Relaxed crystal structures

Sc2Co2NiSi (Cmcm), relaxed in r2SCAN:
{"group": "Cmcm", "cell": {"a": 4.891, "b": 8.742, "c": 7.669}, "sites": [["Sc", "8f", 0, 0.333, 0.0608], ["Co", "8g", 0.2583, 0.0831, 0.25], ["Ni", "4c", 0, 0.8323, 0.25], ["Si", "4a", 0, 0, 0]]}

Mg2Co2NiSi (Cmcm), relaxed in PBEsol:
{"group": "Cmcm", "cell": {"a": 4.867, "b": 8.57, "c": 7.309}, "sites": [["Mg", "8f", 0, 0.3323, 0.0646], ["Co", "8g", 0.2592, 0.0798, 0.25], ["Ni", "4c", 0, 0.8265, 0.25], ["Si", "4a", 0, 0, 0]]}

Mo2Co3Si (P63/mmc), relaxed in PBEsol:
{"group": "P6_3/mmc", "cell": {"a": 4.711, "c": 7.312}, "sites": [["Mo", "4f", "1/3", "2/3", 0.0669], ["Co", "6h", 0.8286, 0.6572, 0.25], ["Si", "2a", 0, 0, 0]]}

ScRuSi (P-62m), relaxed in PBEsol:
{"group": "P-62m", "cell": {"a": 6.849, "c": 3.334}, "sites": [["Sc", "3g", 0.5985, 0, 0.5], ["Ru", "3f", 0.2526, 0, 0], ["Si", "2c", "1/3", "2/3", 0], ["Si", "1b", 0, 0, 0.5]]}

Sc2CoNi2Si (Cmcm), relaxed in r2SCAN:
{"group": "Cmcm", "cell": {"a": 4.933, "b": 8.664, "c": 7.565}, "sites": [["Sc", "8f", 0, 0.3324, 0.0603], ["Ni", "8g", 0.2531, 0.0866, 0.25], ["Co", "4c", 0, 0.8344, 0.25], ["Si", "4a", 0, 0, 0]]}

Y2Co2NiSi (Cmcm), relaxed in r2SCAN:
{"group": "Cmcm", "cell": {"a": 5.085, "b": 9.209, "c": 8.004}, "sites": [["Y", "8f", 0, 0.3321, 0.06], ["Co", "8g", 0.2559, 0.0788, 0.25], ["Ni", "4c", 0, 0.8356, 0.25], ["Si", "4a", 0, 0, 0]]}

Y2Ru3Si (R-3m), relaxed in PBEsol:
{"group": "R-3m", "cell": {"a": 5.463, "c": 11.737}, "sites": [["Y", "6c", 0, 0, 0.3713], ["Ru", "9d", 0.5, 0, 0.5], ["Si", "3a", 0, 0, 0]]}

Sc2Ru3Si (R-3m), relaxed in r2SCAN:
{"group": "R-3m", "cell": {"a": 5.368, "c": 11.375}, "sites": [["Sc", "6c", 0, 0, 0.3704], ["Ru", "9d", 0.5, 0, 0.5], ["Si", "3a", 0, 0, 0]]}

Zr2Ru3Si (P63/mmc), relaxed in PBEsol:
{"group": "P6_3/mmc", "cell": {"a": 5.342, "c": 7.588}, "sites": [["Zr", "4f", "1/3", "2/3", 0.0609], ["Ru", "6h", 0.8304, 0.6608, 0.25], ["Si", "2a", 0, 0, 0]]}

Sc3Ru5Si (R-3m), relaxed in r2SCAN:
{"group": "R-3m", "cell": {"a": 5.237, "c": 36.112}, "sites": [["Sc", "6c", 0, 0, 0.4594], ["Sc", "6c", 0, 0, 0.2359], ["Sc", "6c", 0, 0, 0.3189], ["Ru", "3a", 0, 0, 0], ["Ru", "9d", 0.5, 0, 0.5], ["Ru", "18h", 0.1714, 0.8286, 0.0573], ["Si", "6c", 0, 0, 0.1108]]}

YSc2Ru5Si (R-3m), relaxed in r2SCAN:
{"group": "R-3m", "cell": {"a": 5.294, "c": 36.527}, "sites": [["Sc", "6c", 0, 0, 0.4595], ["Y", "6c", 0, 0, 0.236], ["Sc", "6c", 0, 0, 0.3198], ["Ru", "3a", 0, 0, 0], ["Ru", "9d", 0.5, 0, 0.5], ["Ru", "18h", 0.171, 0.829, 0.0564], ["Si", "6c", 0, 0, 0.1104]]}

Sc2CoNi2Si (C2/m), relaxed in r2SCAN:
{"group": "C2/m", "cell": {"a": 8.118, "b": 4.941, "c": 4.738, "beta": 121.53}, "sites": [["Sc", "4i", 0.3731, 0, 0.6217], ["Co", "2c", 0, 0, 0.5], ["Ni", "4e", 0.25, 0.25, 0], ["Si", "2a", 0, 0, 0]]}

La2Rh3Si (R-3m), relaxed in r2SCAN:
{"group": "R-3m", "cell": {"a": 5.708, "c": 11.826}, "sites": [["La", "6c", 0, 0, 0.3678], ["Rh", "9d", 0.5, 0, 0.5], ["Si", "3a", 0, 0, 0]]}

Sc2CoNi2Si (Amm2), relaxed in r2SCAN:
{"group": "Amm2", "cell": {"a": 7.657, "b": 4.932, "c": 8.655}, "sites": [["Sc", "4c", 0.1894, 0, 0.333], ["Sc", "4c", 0.3098, 0, 0.6671], ["Co", "4d", 0, 0.2596, 0.0837], ["Ni", "2a", 0, 0, 0.8332], ["Ni", "4e", 0.5, 0.2513, 0.9161], ["Ni", "2b", 0.5, 0, 0.1676], ["Si", "4c", 0.2487, 0, 0.0004]]}
